Relaxed surfaces of Hg2PdAg2F18 (P-3)

Miller indices refer to the conventional cell with roughly a = 5.0 Å, c = 14.2 Å. A slab's termination, or an adsorbate's site, needn't be the most stable one. Unless it was free, the lattice is the bulk crystal's, which may come from another functional.

A (0001) slab (2 Ag, 18 F, 2 Hg and 1 Pd atoms), relaxed in r2SCAN+rVV10:
23
Lattice="5.0211 0 0 -2.5106 4.3484 0 0 0 26.3649" pbc="T T F"
F 0.877 1.638 7.226
F -1.53 2.77 7.226
F 0.653 4.288 7.226
Ag 0 2.899 8.277
F -0.642 1.488 9.446
F 1.543 3.049 9.446
F -0.901 4.16 9.446
Hg 2.511 1.449 10.732
F 0.646 1.412 12.062
F -1.611 3.083 12.062
F 0.965 4.202 12.062
Pd 0 0 13.182
F 1.546 0.146 14.303
F 4.121 1.265 14.303
F 1.865 2.937 14.303
Hg 0 2.899 15.633
F 3.412 0.188 16.919
F 0.968 1.3 16.919
F 3.152 2.861 16.919
Ag 2.511 1.449 18.088
F 1.857 0.06 19.139
F 4.041 1.578 19.139
F 1.634 2.71 19.139

A (0001) slab (4 Ag, 36 F, 4 Hg and 2 Pd atoms), relaxed in r2SCAN+rVV10 with the first 24 atoms held:
46
Lattice="5.0211 0 0 -2.5106 4.3484 0 0 0 40.6484" pbc="T T F"
Pd 0 0 13.182
F 1.544 0.154 14.304
F 4.116 1.26 14.304
F 1.872 2.934 14.304
Hg 0 2.899 15.624
F 3.382 0.165 16.946
F 0.962 1.337 16.946
F 3.188 2.846 16.946
Ag 2.511 1.449 18.113
F 1.795 0.089 19.165
F 4.047 1.51 19.165
F 1.69 2.749 19.165
F 0.821 1.599 21.483
F -1.536 2.838 21.483
F 0.715 4.26 21.483
Ag 0 2.899 22.535
F -0.677 1.502 23.703
F 1.548 3.011 23.703
F -0.871 4.184 23.703
Hg 2.511 1.449 25.024
F 0.638 1.414 26.344
F -1.605 3.089 26.344
F 0.967 4.194 26.344
Pd 0 0 27.466
F 0.877 1.638 7.226
F -1.53 2.77 7.226
F 0.653 4.288 7.226
Ag 0 2.899 8.277
F -0.642 1.488 9.446
F 1.543 3.049 9.446
F -0.901 4.16 9.446
Hg 2.511 1.449 10.732
F 0.646 1.412 12.062
F -1.611 3.083 12.062
F 0.965 4.202 12.062
F 1.546 0.146 28.586
F 4.121 1.265 28.586
F 1.865 2.937 28.586
Hg 0 2.899 29.917
F 3.412 0.188 31.202
F 0.968 1.3 31.202
F 3.152 2.861 31.202
Ag 2.511 1.449 32.371
F 1.857 0.06 33.423
F 4.041 1.578 33.423
F 1.634 2.71 33.423
